Relaxed surfaces of BaIn2O4 (Pnma)

Miller indices refer to the conventional cell with roughly a = 10.1 Å, b = 3.3 Å, c = 11.8 Å. A slab's termination, or an adsorbate's site, needn't be the most stable one. Unless it was free, the lattice is the bulk crystal's, which may come from another functional.

A (112) slab (16 Ba, 32 In and 64 O atoms), relaxed in r2SCAN:
112
Lattice="10.6893 0 0 2.072 13.354 0 0 0 26.7756" pbc="T T F"
Ba 10.21 6.334 8.037
O 1.459 7.891 7.989
O 7.101 1.07 8.304
Ba 4.083 3.789 8.284
O 6.692 8.652 8.257
O 1.593 4.774 8.356
O 4.374 6.297 8.45
O 8.423 11.468 8.593
O 9.223 3.865 8.789
O 2.29 1.852 8.87
In 0.514 3.08 9.066
In 1.593 9.577 9.081
In 6.285 6.808 9.173
O 2.614 11.408 9.25
Ba 10.721 12.619 9.197
In 7.572 13.325 9.239
In 7.426 2.803 9.41
In 2.536 6.504 9.437
In 8.299 9.535 9.351
In 1.566 0.004 9.593
O 10.385 1.113 9.563
Ba 4.944 9.893 9.568
O 6.48 4.745 9.878
O 5.637 12.531 9.902
O 5.353 2.007 10.123
O 8.334 7.427 10.052
O 10.463 9.69 10.149
O 2.599 8.464 10.529
O 11.321 6.373 10.624
O 3.3 5.095 11.076
Ba 9.026 5.153 11.145
O 5.556 7.376 11.091
O 0.587 3.346 11.214
O 7.231 9.991 11.174
O 8.375 12.86 11.173
Ba 3.157 2.345 11.427
O 8.107 2.355 11.426
O 1.357 0.262 11.728
In 10.153 1.554 11.699
In 11.296 8.22 11.706
In 5.344 5.289 11.859
In 6.44 11.946 11.924
In 6.238 1.421 12.114
In 7.397 8.008 12.099
O 11.444 12.915 12.186
In 1.477 5.06 12.282
Ba 9.628 11.018 12.411
In 2.626 11.784 12.475
O 4.616 10.951 12.626
O 5.385 3.334 12.814
Ba 3.805 8.272 12.782
O 4.371 0.51 12.937
O 7.201 5.954 12.901
O 9.46 8.179 12.9
O 12.214 9.994 12.874
O 1.458 6.967 13.272
O 10.267 4.889 13.503
O 7.355 11.346 13.839
O 10.2 1.862 13.902
O 2.265 3.677 13.876
O 4.524 5.902 13.875
Ba 7.92 3.584 13.994
O 6.34 8.522 13.961
O 7.109 0.905 14.15
In 9.099 0.072 14.3
Ba 2.098 0.838 14.364
In 10.249 6.796 14.494
O 2.353 12.296 14.589
In 4.328 3.848 14.677
In 5.487 10.435 14.662
In 6.381 6.567 14.917
In 7.357 13.264 14.852
O 10.368 11.594 15.047
In 11.119 3.636 15.07
In 12.262 10.302 15.077
O 3.618 9.501 15.349
Ba 8.568 9.511 15.348
O 4.494 1.865 15.601
Ba 2.7 6.703 15.631
O 11.139 8.51 15.561
O 5.422 12.35 15.602
O 6.169 4.481 15.685
O 8.425 6.761 15.699
O 9.126 3.393 16.246
O 11.093 5.484 16.152
O 1.262 2.166 16.627
O 3.391 4.43 16.724
O 6.372 9.849 16.652
O 5.245 7.111 16.898
O 8.16 12.679 16.874
Ba 6.781 1.963 17.207
O 12.03 10.744 17.212
In 10.159 11.853 17.183
In 9.189 5.352 17.339
In 3.426 2.321 17.425
In 4.3 9.054 17.365
O 9.112 0.449 17.526
In 6.225 11.885 17.536
In 5.441 5.049 17.602
Ba 3.076 12.591 17.578
In 10.133 2.279 17.694
In 11.211 8.776 17.71
O 9.436 10.004 17.905
O 2.503 7.992 17.986
O 3.302 0.389 18.183
O 7.351 5.559 18.326
O 10.133 7.082 18.419
O 5.033 3.205 18.518
Ba 7.642 8.068 18.491
O 4.625 10.786 18.472
Ba 1.515 5.522 18.739
O 10.266 3.965 18.786

A (312) slab (20 Ba, 40 In and 80 O atoms), relaxed in r2SCAN:
140
Lattice="13.5138 0 0 -4.9167 13.367 0 0 0 27.0786" pbc="T T F"
O 9.525 1.586 7.951
Ba 10.641 3.935 8.316
O 9.306 6.289 8.259
O 3.197 7.251 8.419
Ba -2.414 10.611 8.398
O -2.797 13.098 8.727
O 12.593 0.239 8.755
O -0.254 3.358 8.842
In 8.555 8.082 8.805
O -0.418 9.068 8.823
In 7.734 1.732 8.921
In 1.446 8.134 8.862
In 0.75 1.49 8.965
Ba 2.47 4.707 8.966
O 8.17 10.075 9.024
In 10.741 0.561 9.536
O 5.051 5.11 9.487
O 0.431 6.422 9.464
Ba 3.247 11.302 9.464
In 3.906 0.457 9.647
O 5.765 1.728 9.554
O 2.729 2.26 9.565
O 0.291 12.077 9.689
In 4.902 7.16 9.781
In -1.414 7.23 9.96
O 10.303 8.275 10.023
O 4.705 9.353 9.988
O 8.083 3.437 10.051
O 6.979 7.739 10.236
O 8.662 0.426 10.332
O 1.843 9.301 10.59
Ba 8.973 12.171 10.613
O 10.928 2.3 10.746
In 6.643 9.939 10.661
In 5.885 3.678 10.798
Ba 8.748 5.714 10.842
In -0.099 10.264 10.83
In -0.709 3.547 10.938
O 11.515 5.36 10.911
O 6.133 12.125 10.949
O -2.186 10.925 11.036
O 0.45 1.569 11.099
O 1.173 4.232 11.726
O 3.927 7.058 11.709
O -0.938 8.39 11.688
O 3.629 0.54 11.82
In 9.028 2.281 11.785
In 2.343 2.383 11.762
Ba 1.512 13.334 11.764
O 4.112 3.6 12.036
Ba 1.289 6.754 11.993
In -3.079 9.107 12.003
In 3.587 9.161 11.992
O 8.413 9.939 12.132
O 3.124 11.291 12.17
O 6.475 5.264 12.269
O 6.973 2.467 12.464
O 5.516 9.789 12.643
O 0.17 11.09 12.829
Ba 12.325 0.854 12.88
In 5.035 11.933 12.889
O 9.379 4.076 12.951
In -1.793 12.086 12.951
O -1.2 3.514 13.13
In 11.178 5.426 13.138
In 4.457 5.455 13.142
O 9.949 7.231 13.092
Ba 7.078 7.686 13.069
O 9.537 0.712 13.28
O -3.883 12.729 13.257
O 2.338 8.89 13.798
O -2.672 10.24 13.822
In 7.418 4.147 13.936
In 0.697 4.176 13.941
O -0.439 6.088 13.949
Ba 4.797 1.916 14.01
O 1.925 2.371 13.987
O 2.496 5.526 14.128
In 8.751 10.883 14.127
Ba -0.45 8.748 14.199
In 1.923 11.036 14.189
O 6.788 11.879 14.249
O 1.442 13.18 14.436
O 4.902 7.135 14.614
O 5.4 4.338 14.809
O 3.835 11.678 14.908
O -1.454 13.03 14.947
O 7.763 6.002 15.042
In 8.288 0.441 15.087
In 1.44 0.495 15.076
Ba 10.586 2.848 15.085
In 9.532 7.22 15.317
In 2.847 7.321 15.293
O 8.246 9.062 15.259
Ba 5.446 9.635 15.314
O 12.812 1.212 15.39
O 7.947 2.544 15.369
O 10.702 5.37 15.353
O -2.089 8.033 15.979
O -4.37 12.044 16.042
In -0.93 6.055 16.141
O 0.825 10.844 16.129
Ba 3.127 3.888 16.237
O 0.36 4.242 16.168
In 7.057 12.705 16.248
In 5.99 5.924 16.28
O 0.947 7.302 16.332
In 0.315 13.03 16.417
O 10.032 0.301 16.489
Ba -2.015 10.798 16.466
O 3.212 9.176 16.747
O 4.896 1.863 16.843
O 3.792 6.165 17.028
O 7.17 0.249 17.09
O 1.572 1.327 17.055
In -0.225 2.372 17.118
In 6.973 2.442 17.298
In 7.969 9.145 17.432
O 6.667 10.892 17.389
O 9.146 7.342 17.514
O 6.11 7.874 17.524
In 1.134 9.041 17.543
O 11.444 3.18 17.614
O 6.823 4.492 17.591
Ba 3.711 11.667 17.614
Ba 9.405 4.895 18.113
In -2.389 8.112 18.114
O -1.212 12.894 18.055
In 10.428 1.468 18.217
O -1.384 6.244 18.237
In 4.141 7.87 18.157
O 12.293 0.534 18.255
In 3.32 1.52 18.274
O -0.718 9.363 18.324
O 9.755 9.871 18.351
O 8.677 2.351 18.659
Ba -4.142 12.358 18.681
O 2.569 3.313 18.82
Ba 1.234 5.667 18.763
O 2.35 8.016 19.128

A (101) slab (8 Ba, 16 In and 32 O atoms), relaxed in r2SCAN:
56
Lattice="3.3277 0 0 0 15.5407 0 0 0 32.0014" pbc="T T F"
O 0.832 1.412 8.175
O 0.832 13.003 8.426
In 2.496 2.656 8.744
Ba 2.496 14.89 8.826
O 0.832 3.997 9.304
In 0.832 11.729 9.886
O 0.832 9.644 10.264
O 2.496 2.019 10.818
In 2.496 8.357 10.797
Ba 2.496 4.729 11.168
O 0.832 6.999 11.158
O 2.496 12.062 11.234
O 0.832 14.786 11.158
In 0.832 1.375 11.946
In 2.496 14.055 12.386
O 2.496 8.646 12.907
Ba 0.832 10.736 13.016
O 2.496 0.541 13.22
O 0.832 3.265 13.231
In 0.832 7.283 13.539
O 0.832 13.432 13.712
O 2.496 5.956 13.853
In 2.496 3.781 14.561
O 2.496 11.29 14.916
Ba 0.832 0.311 15.237
O 0.832 8.355 15.504
In 0.832 12.564 15.726
O 0.832 4.46 15.929
O 2.496 2.18 16.072
In 2.496 9.616 16.276
O 2.496 13.825 16.498
Ba 2.496 6.329 16.765
O 0.832 10.891 17.085
In 0.832 2.859 17.44
O 0.832 0.683 18.149
O 2.496 8.749 18.289
In 2.496 14.897 18.463
O 2.496 3.374 18.771
O 0.832 6.099 18.781
Ba 2.496 11.444 18.985
O 0.832 13.535 19.094
In 0.832 8.125 19.616
In 2.496 5.265 20.056
Ba 0.832 1.911 20.833
O 2.496 7.394 20.843
O 0.832 10.118 20.768
O 2.496 15.181 20.844
O 0.832 4.621 21.183
In 0.832 13.824 21.204
O 2.496 12.537 21.737
In 2.496 10.452 22.115
O 2.496 2.642 22.697
Ba 0.832 7.291 23.175
In 0.832 3.983 23.258
O 2.496 9.178 23.575
O 2.496 5.228 23.826

A (212) slab (20 Ba, 40 In and 80 O atoms), relaxed in r2SCAN with the first 61 atoms held:
140
Lattice="12.1442 0 0 3.6474 13.0122 0 0 0 29.6386" pbc="T T F"
O 4.285 10.947 12.217
In 7.678 5.862 12.269
In 9.58 12.314 12.3
Ba 11.346 5.206 12.417
O 10.107 2.622 12.497
O 13.815 6.184 12.469
O 3.8 8.019 12.68
Ba 6.269 8.997 12.732
O 7.508 11.581 12.652
In 8.035 1.889 12.849
O 1.186 3.256 12.932
In 9.937 8.341 12.879
O 5.919 1.259 13.217
In 11.927 1.617 13.34
O 7.258 3.948 13.259
In 13.828 8.134 13.401
O 4.035 4.686 13.474
O 9.323 6.369 13.701
Ba 12.341 11.094 13.724
O 14.365 12.824 13.809
O 1.427 0.188 13.855
Ba 3.45 1.919 13.94
O 6.469 6.643 13.963
O 11.756 8.326 14.191
In 1.963 4.878 14.263
In 3.865 11.395 14.325
O 8.534 9.065 14.405
O 9.872 11.753 14.448
O 14.606 9.756 14.733
In 5.855 4.671 14.785
In 7.756 11.123 14.816
Ba 9.522 4.015 14.933
O 8.284 1.431 15.012
O 11.992 4.993 14.985
O 1.976 6.828 15.196
Ba 4.445 7.806 15.248
O 5.684 10.39 15.168
In 6.212 0.699 15.365
O 11.506 2.065 15.448
In 8.113 7.15 15.395
O 4.096 0.068 15.733
O 5.434 2.757 15.775
In 10.103 0.426 15.855
In 12.005 6.943 15.917
O 2.212 3.495 15.99
O 7.499 5.178 16.217
Ba 10.518 9.903 16.24
O 12.541 11.633 16.325
O 15.395 12.01 16.371
Ba 1.627 0.728 16.456
O 4.645 5.452 16.479
O 9.933 7.135 16.707
In 12.284 3.687 16.779
In 14.185 10.204 16.841
O 6.71 7.874 16.921
O 8.049 10.563 16.963
O 12.782 8.565 17.249
In 4.031 3.48 17.301
In 5.933 9.932 17.332
Ba 7.699 2.824 17.449
O 10.168 3.802 17.501
O 4.97 5.467 8.017
Ba 7.262 4.353 8.547
Ba 0.333 0.949 8.597
O 2.328 2.426 8.64
In 3.724 3.979 8.579
O 7.525 6.882 8.666
O 5.191 2.514 8.841
O 10.046 8.947 8.967
O 9.929 1.18 9.32
In 5.529 7.111 9.339
In 3.977 0.92 9.482
O 12.268 11.461 9.519
O 6.216 12.406 9.603
Ba 7.909 10.291 9.741
Ba 13.23 6.445 9.822
In 9.301 7.18 9.808
In 7.837 0.363 9.882
O 3.421 7.302 9.955
O 11.931 3.768 10.062
O 5.516 9.113 10.064
O 9.377 12.832 10.154
In 11.516 9.683 10.304
In 9.946 2.995 10.413
O 2.955 4.515 10.466
O 9.11 5.09 10.524
O 7.799 2.429 10.576
In 1.591 2.895 10.892
O 5.831 5.795 11.045
In 3.586 9.2 10.961
O 11.17 7.542 11.073
O 0.431 0.987 11.177
Ba 14.215 12.257 11.169
O 3.244 1.533 11.375
O 13.623 9.428 11.42
Ba 5.413 3.172 11.469
O 8.253 7.86 11.502
In 3.781 6.047 11.834
In 5.727 12.609 11.806
O 10.285 10.267 11.905
O 11.752 12.959 11.979
O 6.505 0.212 17.519
O 3.861 9.155 17.588
O 12.285 5.622 17.741
Ba 2.608 6.574 17.839
In 8.055 12.524 17.911
O 9.656 0.828 17.984
In 6.301 6.051 17.953
O 5.825 11.93 18.105
O 3.691 1.584 18.237
In 11.923 12.165 18.275
In 10.205 5.895 18.438
O 12.448 2.376 18.617
O 5.733 3.978 18.636
O 10.862 10.449 18.885
O 13.573 10.841 18.854
O 2.751 4.264 19.047
O 8.155 5.986 19.104
In 10.407 2.619 19.198
In 12.469 9.03 19.297
Ba 15.428 12.514 19.339
Ba 8.728 9.014 19.373
O 6.249 9.412 19.417
O 4.809 6.652 19.519
In 2.367 2.227 19.806
O 11.076 7.459 19.755
In 4.152 8.796 19.798
O 8.453 2.455 19.984
O 14.217 7.984 20.024
O 8.161 12.006 19.974
In 6.126 11.526 20.228
O 10.366 4.539 20.291
In 4.674 4.674 20.356
Ba 12.741 5.704 20.544
O 1.684 0.477 20.61
Ba 5.774 1.51 20.586
In 8.203 4.471 20.581
O 4.257 10.645 20.746
O 3.849 2.926 21.166
O 6.433 4.285 21.498

A (012) slab (16 Ba, 32 In and 64 O atoms), relaxed in r2SCAN:
112
Lattice="10.1581 0 0 0 13.5138 0 0 0 28.2461" pbc="T T F"
O 5.856 0.261 8.068
O 4.121 7.872 8.409
O 5.471 10.873 8.36
Ba 7.66 11.987 8.46
Ba 2.208 2.718 8.72
O 5.195 3.961 9.009
In 5.728 1.999 9.132
O 2.382 5.137 9.107
In 5.825 8.912 9.1
In 4.304 5.964 9.234
O 9.575 6.452 9.344
In 4.528 12.513 9.288
O 7.903 9.493 9.388
O 10.038 3.275 9.583
Ba 7.761 4.809 9.735
O 1.053 0.483 9.77
O 6.272 6.879 9.815
Ba 2.534 8.778 10.142
O 4.212 1.026 10.197
In 9.215 8.166 10.399
O 2.964 11.537 10.395
In 9.42 1.491 10.486
In 0.81 5.27 10.503
O 7.211 1.906 10.659
In 0.866 12.112 10.706
O 5.847 12.287 10.932
O 8.971 12.915 10.998
O 5.1 9.267 11.146
O 0.261 10.099 11.161
O 3.889 6.388 11.332
O 0.746 7.219 11.597
O 2.124 3.904 11.847
Ba 7.637 10.707 11.779
In 5.859 7.331 11.893
In 5.776 0.631 11.96
Ba 2.481 1.183 12.081
O 9.458 4.789 12.122
In 4.324 11.069 12.14
In 4.17 4.461 12.228
O 8.007 7.908 12.184
O 9.932 1.78 12.537
O 6.15 5.292 12.578
O 4.835 2.476 12.822
O 1.12 12.464 12.802
Ba 7.557 3.249 13.121
In 9.461 6.652 13.216
O 4.322 13.004 13.163
O 2.923 9.94 13.33
In 9.309 13.373 13.283
In 0.685 3.635 13.444
In 0.785 10.37 13.435
Ba 2.566 7.212 13.465
O 7.179 0.323 13.579
O 5.788 10.65 13.76
O 8.977 11.295 13.929
O 5.266 7.7 13.991
O 3.898 4.879 14.317
O 0.187 8.473 14.255
O 0.709 5.524 14.486
O 2.1 2.336 14.667
In 5.864 5.803 14.811
Ba 7.645 8.961 14.781
In 5.764 12.539 14.802
O 8.003 6.234 14.916
In 4.23 2.8 14.964
In 4.382 9.521 15.03
O 9.401 3.17 15.083
Ba 2.478 12.925 15.125
O 9.914 0.184 15.424
O 6.199 3.709 15.444
O 4.853 0.879 15.709
O 1.071 10.882 15.668
In 9.249 11.712 16.018
In 9.403 5.104 16.107
O 2.928 8.265 16.062
O 4.379 11.385 16.124
Ba 7.561 1.477 16.165
In 0.696 2.028 16.286
In 0.78 8.842 16.353
O 7.203 12.269 16.399
Ba 2.558 5.466 16.467
O 5.825 8.955 16.649
O 8.968 9.785 16.914
O 5.34 6.075 17.085
O 0.021 6.906 17.1
O 3.892 3.258 17.248
O 0.767 3.886 17.314
In 5.945 4.061 17.54
O 2.132 0.754 17.587
In 5.889 10.903 17.743
In 4.341 1.169 17.76
In 4.136 8.007 17.847
O 8.043 4.636 17.851
O 9.291 1.633 18.049
Ba 7.613 7.395 18.104
O 1.193 9.295 18.431
O 6.132 2.176 18.476
Ba 2.682 11.365 18.511
O 4.959 12.898 18.663
O 2.824 6.68 18.858
O 4.496 9.721 18.902
In 9.607 3.661 18.958
In 9.383 10.21 19.013
In 0.649 0.661 19.114
In 0.746 7.261 19.146
O 7.461 11.036 19.139
O 0.116 12.213 19.237
Ba 7.287 13.456 19.526
Ba 2.581 4.187 19.786
O 9.2 8.301 19.837
O 0.392 5.301 19.886
O 0.777 2.399 20.178

A (311) slab (20 Ba, 40 In and 80 O atoms), relaxed in r2SCAN:
140
Lattice="12.223 0 0 -2.718 13.9808 0 0 0 27.883" pbc="T T F"
O 1.272 10.951 8.004
Ba 4.267 0.476 8.301
Ba 11.339 1.076 8.655
O 5.484 2.496 8.678
O 3.11 8.54 8.827
In -0.388 11.798 8.755
O -2.074 13.012 8.9
In 7.405 2.584 8.959
O 11.122 3.625 8.991
Ba 0.577 8.426 9.115
Ba 6.67 8.503 9.133
In 3.201 10.61 9.064
O 5.62 6.372 9.2
O 5.323 10.941 9.244
O 3.29 12.868 9.224
O 8.667 1.033 9.26
In 10.14 5.551 9.334
O 9.14 7.366 9.325
O 1.772 1.995 9.408
O 8.22 4.363 9.494
O 2.775 5.023 9.463
In 0.941 4.107 9.582
O -0.037 6.073 9.561
O -1.483 10.321 9.661
In 5.38 12.997 9.732
In 3.697 6.839 10.055
In 9.131 11.515 10.329
O 0.461 13.061 10.275
O 7.405 12.738 10.557
In 6.662 5.314 10.651
In 1.514 0.361 10.799
Ba 3.923 3.187 10.82
O 2.384 10.637 11.076
O 11.803 1.298 11.289
Ba 9.912 3.035 11.346
In 2.44 12.786 11.315
In 9.35 7.861 11.407
O 4.702 8.414 11.408
O 10.187 5.675 11.485
O 1.996 7.275 11.513
O 8.403 9.851 11.512
O 5.122 0.936 11.551
O 4.584 13.134 11.742
O 0.873 4.192 11.769
O 4.843 5.535 11.773
In 0.042 6.256 11.787
O 7.446 6.856 11.804
O -0.802 8.238 11.853
O -2.206 12.664 11.867
Ba -0.163 10.738 11.964
Ba 5.798 10.671 11.956
O 7.126 3.408 12.102
In 7.108 1.258 12.239
In 2.881 8.984 12.519
In 8.106 13.687 12.479
O 2.248 1.24 12.615
O 9.11 1.002 12.98
In 5.666 7.222 12.98
In 0.521 2.494 13.053
O 1.474 12.732 13.319
Ba 2.791 5.425 13.364
In 4.192 0.918 13.594
Ba 8.87 5.356 13.634
O 4.165 3.127 13.702
O 9.321 7.97 13.704
O 10.887 3.537 13.757
In 8.516 10.019 13.773
O 3.826 10.621 13.775
O 7.595 12.013 13.827
O 1.176 9.396 13.867
O 6.517 8.985 14.016
O 11.747 0.863 14.126
O 0.098 6.368 14.056
O 3.867 7.76 14.109
In -0.823 8.362 14.11
O 6.246 1.273 14.181
O -1.628 10.411 14.179
Ba -1.177 13.025 14.249
In 6.219 3.482 14.289
Ba 4.902 12.956 14.519
O 6.219 5.649 14.564
In 9.89 1.906 14.83
O 1.301 3.398 14.903
In 2.027 11.159 14.903
O 8.163 3.16 15.268
In -0.413 4.694 15.404
In 4.812 9.397 15.364
In 3.303 3.142 15.644
O 3.285 0.992 15.781
Ba 7.857 7.643 15.919
Ba 1.895 7.71 15.927
O 9.899 5.717 16.016
O 8.495 10.143 16.03
O 9.538 0.208 16.114
O 3.109 5.247 16.141
O 0.247 11.525 16.079
In 7.651 12.125 16.097
O 2.85 12.846 16.11
O 5.289 3.465 16.332
O -0.71 8.53 16.371
O 5.697 11.106 16.37
O 9.729 12.707 16.398
Ba 0.499 1.365 16.537
O 2.991 9.967 16.475
In -1.657 10.52 16.477
O 10.831 3.102 16.594
In 5.253 5.595 16.568
O 5.309 7.744 16.807
Ba 6.488 1.213 17.063
In 8.897 4.039 17.084
In 1.032 13.067 17.232
O 0.288 5.643 17.326
O 7.232 5.32 17.608
In 10.785 6.867 17.554
In 3.996 11.542 17.828
In 2.313 5.384 18.151
O 9.176 8.06 18.222
In 9.47 0.293 18.301
O 7.73 12.308 18.322
O 2.191 0.037 18.389
O 4.918 13.358 18.42
O 8.639 2.405 18.475
In -2.447 12.83 18.549
O 1.744 3.367 18.624
O 2.37 7.44 18.639
O -1.447 11.015 18.558
O 4.403 5.513 18.659
Ba 1.023 9.878 18.75
O 2.073 12.009 18.683
In 4.492 7.771 18.819
Ba 7.116 9.955 18.768
O 11.512 0.775 18.892
In 3.006 1.816 18.924
O 9.767 5.369 18.983
In 8.081 6.583 19.128
O 4.583 9.841 19.056
O 4.927 1.904 19.205
Ba 11.295 3.324 19.228
Ba 6.144 3.924 19.582
O 6.421 7.43 19.879

A (213) slab (20 Ba, 40 In and 80 O atoms), relaxed in r2SCAN with the first 57 atoms held:
140
Lattice="12.1442 0 0 5.4712 14.4242 0 0 0 28.5672" pbc="T T F"
O 5.074 3.404 12.031
O 10.905 7.21 12.099
In 3.865 1.545 12.178
O 7.448 11.32 12.239
O 7.933 14.284 12.294
O 9.872 1.876 12.361
Ba 7.098 5.093 12.416
O 7.683 7.9 12.439
In 13.584 11.602 12.491
Ba 9.917 12.274 12.461
In 7.756 1.191 12.614
O 5.684 0.408 12.833
O 12.97 9.517 12.957
In 5.332 11.307 12.969
In 5.611 7.951 13.25
O 10.116 9.741 13.263
O 11.931 4.426 13.387
In 9.859 3.644 13.606
In 9.502 7.656 13.728
Ba 13.17 6.985 13.759
O 15.404 11.359 13.78
Ba 15.989 14.165 13.804
O 7.743 2.958 13.858
O 3.009 4.975 13.926
In 1.606 3.289 14.041
O 3.495 7.938 13.981
O 12.181 12.049 14.12
O 12.541 1.43 14.189
O 3.251 1.793 14.3
O 9.082 5.598 14.369
In 7.512 14.358 14.448
O 5.624 9.709 14.509
O 8.049 0.265 14.631
O 6.109 12.672 14.563
Ba 5.274 3.482 14.686
O 5.859 6.288 14.709
Ba 8.093 10.662 14.73
In 11.761 9.991 14.761
In 11.404 14.004 14.884
O 9.332 13.221 15.103
O 11.147 7.906 15.227
In 15.652 9.696 15.239
In 3.787 6.34 15.52
O 8.293 8.13 15.532
O 10.107 2.815 15.656
In 8.035 2.032 15.875
Ba 11.346 5.373 16.029
In 7.678 6.045 15.998
O 13.58 9.747 16.05
O 5.919 1.347 16.128
Ba 14.165 12.554 16.073
O 13.33 3.363 16.195
In 11.927 1.678 16.311
O 13.815 6.327 16.25
O 10.358 10.437 16.39
O 16.188 14.243 16.459
O 1.427 0.181 16.57
O 11.122 11.551 8.152
O 13.756 12.855 8.707
In 9.399 11.138 9.066
Ba 2.087 3.514 9.249
Ba 4.849 10.583 9.247
In 12.887 11.037 9.273
O 6.536 8.144 9.375
O 7.269 11.078 9.365
O 4.127 4.893 9.561
Ba 11.517 14.072 9.562
O 10.443 0.845 9.714
O 6.984 4.985 9.731
In 5.493 6.444 9.724
O 12.702 9.042 9.838
O 4.338 1.754 9.88
Ba 9.042 6.792 9.914
In 5.771 3.24 10.041
O 11.702 3.561 10.027
O 9.162 13.003 10.004
In 15.121 13.406 10.186
O 9.426 9.395 10.28
In 9.632 2.676 10.387
O 7.543 2.097 10.547
O 14.846 11.16 10.623
In 7.255 12.824 10.788
In 7.386 9.493 11.025
O 11.861 11.489 11.085
O 5.161 12.857 11.121
O 13.739 5.877 11.181
Ba 14.826 8.539 11.307
O 9.577 4.617 11.428
In 11.735 5.17 11.426
Ba 12.36 1.352 11.479
In 11.334 9.289 11.476
O 5.273 9.592 11.612
O 4.824 6.588 11.72
O 2.239 3.023 11.809
In 3.419 4.927 11.855
O 13.982 13.678 11.913
O 7.278 3.994 16.518
O 4.326 11.088 16.691
In 5.758 12.745 16.713
O 3.806 8.064 16.808
Ba 6.259 8.943 17.014
O 11.696 13.12 16.967
Ba 3.492 1.818 17.053
O 3.967 4.696 17.093
In 9.951 8.461 17.093
In 9.648 12.373 17.142
O 7.537 11.56 17.261
O 9.392 6.294 17.391
In 13.87 8.221 17.519
In 1.941 4.873 17.715
O 6.411 6.461 17.846
O 8.314 1.158 17.897
O 11.823 8.243 18.211
In 6.282 0.511 18.308
In 6.113 4.293 18.28
O 9.311 14.149 18.416
In 15.529 14.393 18.443
O 11.404 1.571 18.549
O 12.149 4.673 18.464
O 5.383 2.418 18.744
O 8.428 8.722 18.715
O 14.554 12.576 18.74
In 16.142 11.119 18.824
O 5.145 12.951 18.795
Ba 9.744 3.598 18.998
Ba 12.43 11.095 18.967
O 14.064 6.597 19.133
O 14.761 9.522 19.07
O 9.838 11.285 19.063
In 8.336 6.645 19.214
In 7.739 10.769 19.321
In 11.907 6.528 19.422
O 5.729 9.969 19.425
Ba 1.333 0.13 19.507
Ba 4.287 7.619 19.544
O 7.531 4.802 19.744
O 11.714 13.638 20.032
In 9.797 13.064 20.181
O 10.135 6.142 20.278
O 7.888 12.488 20.648

A (100) slab (8 Ba, 16 In and 32 O atoms), relaxed in r2SCAN:
56
Lattice="3.3277 0 0 0 11.7612 0 0 0 36.0167" pbc="T T F"
Ba 2.496 1.899 8.02
O 0.832 3.749 8.453
O 0.832 0.041 8.967
O 2.496 6.732 9.626
In 2.496 4.636 9.652
In 2.496 10.492 9.718
O 0.832 9.299 10.224
O 2.496 2.443 10.583
In 0.832 7.182 10.873
O 0.832 4.96 11.108
In 0.832 1.279 11.293
O 2.496 11.6 11.544
O 2.496 7.713 12.443
Ba 0.832 9.896 12.919
Ba 2.496 4.167 12.96
O 0.832 1.833 13.389
O 0.832 5.717 14.309
In 2.496 7.148 14.616
O 2.496 10.92 14.74
In 2.496 1.322 14.787
O 0.832 8.459 15.248
O 2.496 3.347 15.691
O 0.832 0.903 16.211
In 0.832 10.505 16.184
In 0.832 4.658 16.271
O 2.496 6.088 16.614
O 2.496 9.993 17.565
Ba 0.832 7.686 17.932
Ba 2.496 1.806 18.084
O 0.832 4.112 18.452
O 0.832 0.208 19.403
In 2.496 10.539 19.746
In 2.496 4.625 19.833
O 2.496 6.784 19.805
O 0.832 9.227 20.325
O 2.496 2.579 20.769
In 0.832 7.203 21.23
O 0.832 5.04 21.277
In 0.832 1.268 21.401
O 2.496 11.597 21.708
O 2.496 7.713 22.628
Ba 2.496 4.015 23.098
Ba 0.832 10.047 23.057
O 0.832 1.832 23.574
O 0.832 5.719 24.473
In 2.496 7.16 24.724
O 2.496 10.841 24.908
In 2.496 1.302 25.144
O 0.832 8.324 25.434
O 2.496 3.419 25.793
In 0.832 4.611 26.299
O 0.832 0.851 26.391
In 0.832 10.517 26.364
O 2.496 5.921 27.05
O 2.496 9.63 27.564
Ba 0.832 7.78 27.997
